Relaxed structures from a DFT study of an O vacancy near the interface of amorphous HfO2 on amorphous Al2O3

They can include metastable forms and reference structures, such as a clean host or a free molecule. Learned potentials proposed many of the starting structures, and made any amorphous part.

A reaction's end (Al52H2Hf40O157), relaxed in r2SCAN:
251
Lattice="11 0 0 0 11 0 0 0 23.3476" pbc="T T T"
Al 7.797 5.738 -0.002
Al 3.322 7.167 0.013
O 0.769 4.523 0.146
Hf 0.063 6.561 0.241
Hf 1.207 9.507 0.346
Hf 4.705 2.306 0.443
O 2.432 0.174 0.536
O 9.684 3.088 0.51
O 3.766 5.457 0.524
O 7.138 7.263 0.633
Hf 8.183 1.851 0.817
Hf 4.527 9.995 0.966
O 10.075 8.242 1.149
Hf 8.084 8.95 1.091
O 1.759 7.607 1.164
O 4.436 7.83 1.323
O 8.607 10.988 1.476
O 7.494 4.975 1.597
O 0.998 1.942 1.677
Hf 5.37 5.822 1.844
O 6.326 9.83 1.795
O 4.413 1.164 2.015
O 5.074 3.764 1.955
O 10.207 5.658 2.019
Hf 0.077 3.775 2.146
O 0.899 9.852 2.36
O 7.071 1.766 2.625
O 3.452 9.938 2.647
Hf 2.349 0.721 2.759
O 1.657 4.401 3.034
Hf 2.914 7.997 3.063
Hf 10.682 8.307 3.148
O 8.447 9.029 3.169
Hf 8.435 5.261 3.35
O 3.921 6.278 3.322
Hf 7.38 10.888 3.371
O 9.544 3.477 3.527
O 6.595 6.462 3.49
Hf 5.279 2.624 3.659
O 1.206 7.157 3.697
O 3.472 1.817 4.144
O 9.428 6.958 4.186
O 7.078 3.962 4.337
O 1.247 0.852 4.44
O 8.958 0.541 4.487
O 4.491 4.216 4.603
Hf 2.589 5.162 4.596
Hf 7.459 7.934 4.732
O 6.346 9.745 4.725
Hf 8.382 2.494 5.041
O 3.211 8.529 4.951
O 10.782 9.137 4.975
O 6.436 1.548 5.144
Hf 10.763 0.09 5.482
O 1.888 3.517 5.57
Hf 5.706 5.55 5.603
O 7.743 6.036 5.725
O 5.758 7.58 5.871
Hf 4.627 9.269 6.034
O 4.157 0.25 6.089
Hf 2.612 1.627 6.105
O 10.046 5.082 6.123
O 1.315 6.049 6.053
Hf 10.516 7.18 6.099
O 10.271 2.069 6.169
O 8.576 8.605 6.219
O 3.799 5.87 6.432
O 1.403 0.011 6.83
O 8.085 3.16 6.895
O 4.318 2.803 6.991
Hf 0.626 4.131 7.023
Hf 5.639 1.233 7.171
O 0.911 8.19 7.332
O 9.893 10.613 7.416
O 7.718 0.81 7.48
O 6.251 4.995 7.481
Hf 8.398 5.097 7.467
Hf 2.557 6.917 7.647
Hf 7.908 9.826 7.584
O 5.865 10.114 7.69
O 1.576 2.426 7.833
O 9.559 6.918 7.855
O 3.678 8.677 7.855
Hf 9.416 1.781 8.069
O 10.04 3.796 8.407
O 1.483 5.336 8.419
Hf 0.635 9.923 8.368
Hf 4.864 4.03 8.603
O 3.825 0.786 8.679
O 5.982 2.346 8.907
O 4.068 5.923 9.243
O 10.995 0.821 9.371
O 8.372 9.251 9.379
Hf 4.27 9.931 9.421
O 8.309 5.462 9.508
Hf 2.177 1.67 9.627
O 3.172 3.509 9.662
O 2.095 10.31 9.774
Hf 9.389 7.325 9.855
O 10.957 8.665 9.901
O 8.833 2.145 9.976
O 5.786 8.438 10.007
O 2.188 7.271 10.063
Hf 2.171 5.198 10.322
O 5.838 10.943 10.427
O 0.768 3.753 10.533
Hf 9.514 4.037 10.491
O 5.589 3.988 10.751
Hf 4.49 7.143 10.839
Hf 5.569 1.896 10.862
O 10.455 5.973 10.94
Hf 7.227 9.596 11.074
O 3.643 8.97 11.212
Hf 10.179 0.852 11.29
O 3.686 1.515 11.256
Hf 1.496 8.888 11.348
O 8.31 7.83 11.483
O 1.255 1.463 11.618
O 8.242 0.258 11.778
O 8.179 4.388 12.018
Al 6.454 4.747 12.044
O 3.318 5.798 12.013
O 6.077 6.487 12.041
O 10.123 2.717 12.115
O 10.988 10.153 12.096
Al 0.819 3.217 12.225
Al 2.711 1.232 12.741
O 6.454 2.065 12.68
Al 10.495 6.261 12.705
H 1.878 7.555 12.734
H 10.919 7.806 12.696
Al 7.41 7.317 12.977
O 6.813 9.096 13.017
O 0.59 4.881 13.053
O 2.133 10.434 13.228
Al 8.115 1.324 13.32
O 2.203 2.978 13.342
O 8.888 6.255 13.558
Al 2.981 6.562 13.625
O 4.231 0.672 13.654
O 9.818 0.734 13.693
O 6.514 4.532 13.842
Al 0.341 10.678 13.865
Al 8.292 4.506 13.973
O 3.689 8.21 14.017
Al 5.624 1.556 14.191
O 8.608 2.793 14.309
Al 3.6 10.028 14.268
O 7.018 0.486 14.532
Al 1.511 4.146 14.65
O 4.428 5.877 14.559
Al 6.847 9.725 14.683
O 6.748 7.313 14.77
O 0.887 1.213 14.857
Al 10.222 2.119 14.902
O 1.988 5.885 15.017
Al 4.953 7.562 15.097
Al 5.39 4.576 15.175
O 10.843 9.642 15.212
O 10.827 3.825 15.302
O 5.225 2.769 15.44
O 5.217 9.544 15.374
O 8.244 9.181 15.621
O 8.402 5.178 15.807
O 3.098 10.834 15.784
Al 8.204 7.3 15.892
Al 2.205 1.366 16.023
O 2.394 3.229 15.966
O 9.979 7.066 16.176
O 9.686 1.222 16.335
Al 10.237 5.177 16.414
Al 9.34 10.42 16.355
Al 0.057 8.445 16.493
O 4.31 7.366 16.73
Al 2.293 6.271 16.781
O 5.862 4.888 16.904
Al 4.363 10.311 17.019
O 1.627 7.923 17.143
Al 5.527 2.38 17.21
O 0.74 5.498 17.309
O 5.34 0.709 17.444
O 7.266 2.849 17.392
Al 7.643 4.661 17.353
O 7.363 7.182 17.495
Al 8.549 1.666 17.577
O 10.353 9.681 17.634
O 8.035 10.991 17.609
O 2.511 1.572 17.73
Al 2.542 3.409 17.761
O 9.607 4.385 17.936
O 3.204 5.185 17.878
Al 5.623 7.638 17.857
O 5.515 9.342 18.08
O 2.957 10.084 18.196
O 4.416 3.177 18.429
Al 4.907 4.989 18.464
Al 2.129 8.663 18.677
Al 6.857 10.301 18.69
O 1.181 3.554 18.937
Al 0.178 5.058 19.005
O 7.644 5.144 19.085
Al 2.7 0.524 19.239
O 9.164 2.068 19.151
O 5.326 6.582 19.197
Al 10.706 10.381 19.232
Al 8.028 7.001 19.274
O 0.866 0.649 19.529
O 9.749 6.904 19.493
O 7.658 8.897 19.502
Al 8.843 3.859 19.6
O 0.701 9.002 19.678
O 1.143 6.272 19.933
O 3.082 7.935 19.938
O 6.728 0.455 20.11
Al 1.006 2.317 20.191
O 2.759 2.002 20.287
O 5.378 4.444 20.282
Al 3.991 3.219 20.389
O 9.473 10.794 20.399
Al 8.292 1.296 20.546
O 10.296 4.254 20.544
Al 0.027 7.567 20.452
O 3.8 10.664 20.533
Al 2.71 6.325 20.77
O 7.867 3.064 20.88
Al 5.745 6.106 20.994
O 7.282 7.008 21.001
O 2.998 4.546 21.112
Al 3.995 8.911 21.138
Al 7.263 8.75 21.21
Al 5.299 0.332 21.261
O 5.085 2.258 21.423
O 5.676 9.396 21.555
Al 6.403 3.506 21.651
O 4.34 6.981 21.72
O 0.49 2.422 21.905
Al 9.56 10.639 22.146
O 0.08 8.097 22.164
O 8.498 1.026 22.321
Al 10.391 3.883 22.35
O 6.412 5.117 22.423
O 1.951 6.362 22.415
O 8.404 9.322 22.442
O 9.456 5.55 22.724
O 3.128 8.979 22.776
Al 2.519 4.577 22.891
O 0.096 10.967 22.896
O 5.182 0.415 23.041
O 2.838 2.813 23.225
Al 1.361 1.563 23.282
O 6.637 2.739 23.306

A reaction's end (Al52H2Hf40O157), relaxed in r2SCAN:
251
Lattice="11 0 0 0 11 0 0 0 23.3476" pbc="T T T"
Al 3.32 7.162 0.022
O 0.769 4.517 0.151
Hf 0.06 6.554 0.254
Hf 1.208 9.505 0.34
Hf 4.71 2.298 0.445
O 2.433 0.172 0.528
O 9.685 3.079 0.51
O 3.765 5.456 0.535
O 7.127 7.263 0.618
Hf 8.183 1.845 0.812
Hf 4.525 9.993 0.973
Hf 8.075 8.944 1.096
O 1.755 7.609 1.169
O 10.058 8.228 1.157
O 4.434 7.83 1.33
O 8.604 10.983 1.473
O 7.489 4.98 1.589
O 1.003 1.945 1.674
O 6.322 9.827 1.805
Hf 5.37 5.825 1.851
O 4.415 1.153 2.012
O 5.074 3.762 1.956
O 10.198 5.643 2.017
Hf 0.079 3.772 2.154
O 0.887 9.868 2.347
O 7.065 1.768 2.616
O 3.441 9.938 2.65
Hf 2.354 0.729 2.755
O 1.652 4.417 3.043
Hf 2.903 8.001 3.072
Hf 10.669 8.343 3.15
O 8.447 9.04 3.173
Hf 8.438 5.269 3.336
O 3.914 6.285 3.327
Hf 7.38 10.897 3.373
O 9.544 3.481 3.527
O 6.602 6.472 3.485
Hf 5.288 2.636 3.664
O 1.184 7.186 3.705
O 3.479 1.833 4.137
O 9.424 6.968 4.18
O 7.083 3.974 4.334
O 1.249 0.876 4.426
O 8.958 0.563 4.482
O 4.503 4.231 4.611
Hf 2.6 5.166 4.604
Hf 7.46 7.937 4.736
O 6.352 9.756 4.731
Hf 8.381 2.514 5.047
O 3.213 8.535 4.957
O 10.773 9.167 4.976
O 6.442 1.563 5.148
Hf 10.762 0.122 5.47
O 1.892 3.524 5.564
Hf 5.709 5.557 5.636
O 7.741 6.049 5.74
O 5.751 7.588 5.865
Hf 4.633 9.289 6.029
O 4.166 0.269 6.087
Hf 2.623 1.644 6.101
O 10.05 5.093 6.113
O 1.327 6.059 6.052
Hf 10.531 7.19 6.083
O 10.277 2.094 6.169
O 8.577 8.612 6.221
O 3.807 5.866 6.47
O 1.411 0.036 6.808
O 8.087 3.183 6.9
O 4.324 2.828 6.994
Hf 0.627 4.143 7.012
Hf 5.64 1.255 7.187
O 0.92 8.216 7.312
O 9.895 10.639 7.399
O 7.719 0.833 7.494
O 6.264 5.021 7.517
Hf 8.414 5.117 7.477
Hf 7.914 9.844 7.576
Hf 2.558 6.952 7.663
O 5.87 10.13 7.69
O 1.589 2.444 7.829
O 9.591 6.929 7.846
O 3.689 8.705 7.846
Hf 9.419 1.801 8.072
Hf 0.642 9.956 8.34
O 10.053 3.813 8.404
O 1.476 5.353 8.414
Hf 4.853 4.056 8.617
O 3.847 0.817 8.677
O 5.987 2.38 8.915
O 4.074 5.936 9.283
O 10.994 0.836 9.363
O 8.384 9.251 9.36
Hf 4.271 9.957 9.418
O 8.359 5.49 9.522
Hf 2.174 1.709 9.632
O 3.168 3.548 9.692
O 2.105 10.349 9.736
Hf 9.442 7.322 9.852
O 10.976 8.71 9.884
O 8.853 2.169 9.98
O 2.204 7.33 9.979
O 5.779 8.462 10.011
Hf 2.112 5.253 10.317
O 5.849 10.957 10.421
O 0.8 3.704 10.512
Hf 9.57 4.056 10.502
O 5.587 4.003 10.775
Hf 5.566 1.908 10.861
O 10.581 5.984 10.916
Hf 4.508 7.163 10.854
Hf 7.244 9.601 11.056
O 3.624 8.988 11.226
Hf 10.165 0.864 11.284
O 3.688 1.498 11.254
Hf 1.492 8.935 11.308
O 8.36 7.847 11.457
O 1.257 1.424 11.618
O 8.229 0.278 11.76
O 8.221 4.412 11.996
Al 6.499 4.761 12.035
O 3.218 5.93 12.024
O 6.113 6.503 12.025
O 10.152 2.724 12.104
O 10.955 10.117 12.089
Al 0.863 3.18 12.218
Al 2.718 1.193 12.737
O 6.434 2.067 12.687
Al 10.809 6.384 12.71
O 0.679 4.808 13.048
Al 7.499 7.308 12.959
O 6.863 9.083 12.997
O 2.106 10.392 13.209
Al 8.099 1.339 13.313
O 2.246 2.91 13.347
O 9.043 6.299 13.51
O 4.215 0.626 13.666
O 9.81 0.753 13.652
Al 2.999 6.426 13.703
O 6.602 4.573 13.827
Al 8.392 4.548 13.925
Al 0.299 10.676 13.854
O 3.595 8.124 13.956
Al 5.607 1.528 14.188
Al 3.572 9.973 14.245
O 8.62 2.812 14.281
H 1.028 7.929 14.417
O 7.013 0.471 14.517
O 4.486 5.84 14.522
Al 1.528 4.054 14.661
O 6.779 7.295 14.74
Al 6.848 9.707 14.66
O 0.872 1.194 14.85
Al 10.209 2.115 14.893
Al 4.963 7.548 15.038
H 1.487 8.188 14.969
O 2.049 5.758 15.076
Al 5.479 4.571 15.153
O 10.728 9.725 15.238
O 10.833 3.809 15.305
O 5.181 9.483 15.273
O 5.25 2.786 15.398
O 8.202 9.177 15.657
O 8.427 5.196 15.79
O 3.038 10.738 15.776
Al 8.22 7.299 15.891
Al 2.183 1.3 16.033
O 2.396 3.151 15.98
O 9.998 7.079 16.18
O 9.658 1.223 16.32
Al 10.244 5.178 16.407
Al 9.33 10.413 16.365
Al 0.082 8.463 16.459
O 4.331 7.348 16.682
Al 2.281 6.232 16.824
O 5.881 4.881 16.896
Al 4.337 10.278 17.001
Al 5.527 2.374 17.168
O 1.622 7.89 17.191
O 5.297 0.704 17.299
Al 7.666 4.658 17.343
O 0.73 5.476 17.327
O 7.263 2.841 17.382
O 7.376 7.157 17.493
Al 8.544 1.662 17.576
O 10.365 9.675 17.643
O 8.036 10.986 17.628
O 2.496 1.517 17.742
Al 2.55 3.357 17.769
Al 5.633 7.616 17.824
O 9.592 4.372 17.925
O 3.208 5.153 17.898
O 5.542 9.334 18.027
O 2.968 10.051 18.215
O 4.423 3.145 18.411
Al 4.919 4.966 18.457
Al 2.118 8.644 18.706
Al 6.887 10.251 18.699
O 1.177 3.528 18.936
Al 0.174 5.038 19.015
O 9.166 2.056 19.149
O 7.637 5.126 19.085
O 5.33 6.575 19.18
Al 10.702 10.362 19.242
Al 2.696 0.495 19.256
Al 8.027 6.972 19.276
O 9.746 6.875 19.508
O 7.664 8.861 19.512
O 0.866 0.624 19.558
Al 8.836 3.842 19.596
O 0.695 8.987 19.706
O 1.14 6.251 19.946
O 3.08 7.916 19.954
O 6.717 0.435 20.09
Al 1.006 2.299 20.195
O 2.761 1.99 20.284
O 5.369 4.432 20.269
Al 3.989 3.207 20.39
O 9.46 10.777 20.399
Al 8.284 1.28 20.536
O 10.289 4.236 20.543
Al 0.021 7.545 20.465
O 3.799 10.647 20.544
Al 2.707 6.308 20.78
O 7.855 3.044 20.868
Al 5.739 6.092 20.986
O 7.282 6.983 21.007
O 2.999 4.532 21.124
Al 3.999 8.892 21.148
Al 7.266 8.722 21.222
Al 5.302 0.316 21.261
O 5.084 2.245 21.42
O 5.682 9.382 21.549
Al 6.399 3.493 21.647
O 4.345 6.97 21.726
O 0.495 2.419 21.909
Al 9.554 10.631 22.146
O 0.075 8.085 22.175
O 8.488 1.016 22.315
Al 10.393 3.878 22.353
O 6.404 5.102 22.413
O 1.953 6.355 22.424
O 8.403 9.311 22.446
O 9.455 5.544 22.723
O 3.131 8.972 22.781
Al 2.521 4.571 22.902
O 0.091 10.96 22.892
O 5.19 0.403 23.041
O 2.844 2.808 23.231
Al 1.365 1.562 23.282
O 6.638 2.734 23.303
Al 7.788 5.736 23.331

A reaction's end (Al52H2Hf40O157), relaxed in r2SCAN:
251
Lattice="11 0 0 0 11 0 0 0 23.3476" pbc="T T T"
Al 3.319 7.154 0.024
O 0.772 4.508 0.154
Hf 0.062 6.544 0.25
Hf 1.217 9.496 0.331
Hf 4.724 2.292 0.44
O 2.446 0.166 0.53
O 9.691 3.072 0.513
O 3.761 5.454 0.548
O 7.115 7.268 0.599
Hf 8.198 1.825 0.794
Hf 4.528 9.985 0.968
Hf 8.078 8.939 1.093
O 1.754 7.602 1.177
O 10.053 8.215 1.162
O 4.433 7.829 1.331
O 8.605 10.973 1.483
O 7.494 5.001 1.575
O 1.009 1.938 1.67
Hf 5.38 5.83 1.838
O 6.323 9.818 1.808
O 5.089 3.765 1.948
O 4.424 1.159 2.017
O 10.205 5.637 2.02
Hf 0.083 3.764 2.149
O 0.899 9.862 2.344
O 7.078 1.773 2.617
Hf 2.365 0.731 2.748
O 3.455 9.94 2.656
O 1.658 4.416 3.037
Hf 2.905 8.007 3.07
Hf 10.676 8.346 3.142
O 8.45 9.042 3.174
Hf 8.445 5.277 3.318
O 3.921 6.297 3.333
Hf 7.384 10.899 3.356
O 9.545 3.486 3.525
O 6.607 6.483 3.478
Hf 5.29 2.646 3.656
O 1.187 7.186 3.716
O 3.479 1.845 4.136
O 9.428 6.976 4.178
O 7.083 3.988 4.324
O 1.248 0.891 4.414
O 8.952 0.572 4.48
O 4.5 4.24 4.607
Hf 2.598 5.178 4.589
Hf 7.461 7.946 4.73
O 6.354 9.772 4.731
Hf 8.376 2.526 5.036
O 3.208 8.541 4.964
O 10.771 9.182 4.967
O 6.434 1.59 5.159
Hf 10.758 0.141 5.448
O 1.884 3.544 5.562
Hf 5.708 5.571 5.625
O 7.74 6.064 5.735
O 5.745 7.601 5.855
Hf 4.636 9.309 6.015
O 4.161 0.29 6.096
Hf 2.62 1.668 6.092
O 10.062 5.112 6.107
O 1.34 6.078 6.055
Hf 10.54 7.207 6.068
O 10.273 2.103 6.162
O 8.571 8.627 6.22
O 3.815 5.866 6.494
O 1.407 0.066 6.8
O 8.093 3.204 6.891
O 4.319 2.853 6.997
Hf 0.639 4.178 7.019
Hf 5.638 1.287 7.184
O 0.928 8.245 7.293
O 9.886 10.655 7.386
O 7.715 0.854 7.501
O 6.269 5.043 7.512
Hf 8.418 5.139 7.462
Hf 2.563 6.983 7.646
Hf 7.905 9.864 7.568
O 5.864 10.15 7.69
O 1.594 2.475 7.831
O 9.604 6.948 7.835
O 3.695 8.725 7.841
Hf 9.42 1.824 8.059
Hf 0.62 9.983 8.311
O 10.058 3.838 8.396
O 1.478 5.403 8.427
Hf 4.859 4.091 8.613
O 3.849 0.846 8.692
O 5.984 2.417 8.913
O 4.079 5.963 9.335
O 10.991 0.867 9.351
O 8.366 9.256 9.353
Hf 4.298 9.983 9.4
O 8.351 5.525 9.506
Hf 2.176 1.745 9.634
O 3.175 3.573 9.697
O 2.095 10.377 9.724
Hf 9.424 7.363 9.833
O 10.975 8.729 9.853
O 8.849 2.201 9.972
O 2.206 7.378 10.008
O 5.779 8.478 10.024
Hf 2.142 5.29 10.317
O 5.862 10.984 10.406
O 0.806 3.773 10.515
Hf 9.558 4.084 10.481
O 5.581 4.028 10.784
Hf 5.553 1.933 10.862
O 10.539 6.03 10.932
Hf 4.498 7.212 10.901
Hf 7.244 9.625 11.067
Hf 1.532 9.045 11.238
O 3.648 9.058 11.219
Hf 10.153 0.919 11.28
O 3.681 1.517 11.27
O 8.378 7.875 11.482
O 1.249 1.474 11.611
O 8.22 0.304 11.745
O 8.223 4.449 11.99
Al 6.501 4.789 12.033
O 6.108 6.532 12.038
O 10.951 10.152 12.033
O 10.153 2.793 12.083
O 3.121 6.038 12.081
Al 0.857 3.241 12.217
H 0.64 7.624 12.562
O 6.408 2.068 12.687
Al 10.653 6.28 12.706
Al 2.7 1.226 12.753
Al 7.488 7.342 12.979
O 6.859 9.113 13.007
O 0.665 4.876 13.065
O 2.102 10.398 13.158
Al 8.081 1.349 13.307
O 2.232 2.956 13.338
O 9.035 6.306 13.518
O 9.828 0.805 13.582
O 4.17 0.655 13.713
O 6.596 4.583 13.814
Al 3.027 6.443 13.802
Al 0.294 10.689 13.804
Al 8.369 4.539 13.953
O 3.61 8.141 13.958
Al 5.587 1.537 14.207
O 8.61 2.809 14.267
Al 3.536 9.968 14.253
O 7.008 0.491 14.512
O 4.545 5.886 14.528
Al 1.546 4.011 14.705
O 6.813 7.314 14.748
Al 6.853 9.738 14.682
O 0.885 1.186 14.822
H 1.086 7.797 14.785
Al 10.207 2.111 14.878
O 2.137 5.65 15.118
Al 4.997 7.589 15.057
O 10.664 9.74 15.129
Al 5.498 4.596 15.165
O 10.832 3.799 15.289
O 5.185 9.501 15.275
O 5.251 2.824 15.385
O 8.189 9.197 15.689
O 8.412 5.142 15.781
O 2.985 10.67 15.792
Al 8.222 7.354 15.944
O 2.392 3.085 16.001
Al 2.163 1.243 16.059
Al 0.265 8.345 16.115
O 9.967 7.054 16.187
O 9.647 1.206 16.288
Al 10.222 5.176 16.403
Al 9.407 10.368 16.37
O 4.4 7.371 16.696
Al 2.251 6.193 16.847
O 5.89 4.866 16.913
Al 4.335 10.253 17.003
Al 5.52 2.377 17.149
O 5.26 0.714 17.178
O 1.665 7.837 17.208
Al 7.674 4.619 17.347
O 0.71 5.436 17.326
O 7.262 2.806 17.382
O 7.385 7.154 17.526
Al 8.552 1.629 17.567
O 10.508 9.68 17.567
O 8.092 10.946 17.668
O 2.481 1.478 17.766
Al 2.55 3.319 17.785
O 9.574 4.351 17.919
O 3.208 5.131 17.907
Al 5.655 7.633 17.863
O 5.576 9.36 18.054
O 2.992 10.026 18.242
O 4.423 3.124 18.416
Al 4.92 4.96 18.461
Al 2.099 8.624 18.694
Al 6.956 10.203 18.738
O 1.173 3.511 18.945
Al 0.162 5.027 19.021
O 9.174 2.042 19.14
O 7.632 5.097 19.093
O 5.335 6.568 19.202
Al 10.721 10.333 19.187
Al 2.694 0.466 19.279
Al 8.039 6.926 19.299
O 9.755 6.811 19.534
O 0.87 0.596 19.589
Al 8.837 3.815 19.594
O 7.686 8.806 19.553
O 0.693 8.967 19.723
O 1.142 6.224 19.955
O 3.071 7.906 19.962
O 6.732 0.409 20.098
Al 1.006 2.276 20.198
O 2.763 1.975 20.294
O 5.373 4.413 20.269
Al 3.991 3.191 20.391
O 9.47 10.748 20.365
Al 8.303 1.257 20.525
O 10.284 4.211 20.547
Al 0.026 7.526 20.463
O 3.806 10.636 20.567
Al 2.708 6.298 20.779
O 7.859 3.017 20.868
Al 5.729 6.07 20.995
O 7.292 6.935 21.048
O 3.011 4.524 21.133
Al 3.998 8.878 21.145
Al 5.315 0.297 21.265
Al 7.267 8.677 21.257
O 5.088 2.228 21.424
Al 6.403 3.474 21.64
O 5.686 9.357 21.563
O 4.344 6.959 21.736
O 0.503 2.41 21.916
Al 9.583 10.6 22.107
O 0.075 8.074 22.181
O 8.524 0.992 22.305
Al 10.397 3.865 22.35
O 6.379 5.074 22.429
O 1.954 6.346 22.429
O 8.418 9.299 22.45
O 9.457 5.535 22.724
O 3.131 8.963 22.785
Al 2.526 4.564 22.905
O 0.103 10.945 22.884
O 5.21 0.393 23.048
O 2.855 2.802 23.239
Al 1.379 1.556 23.278
O 6.654 2.715 23.298
Al 7.78 5.743 23.3
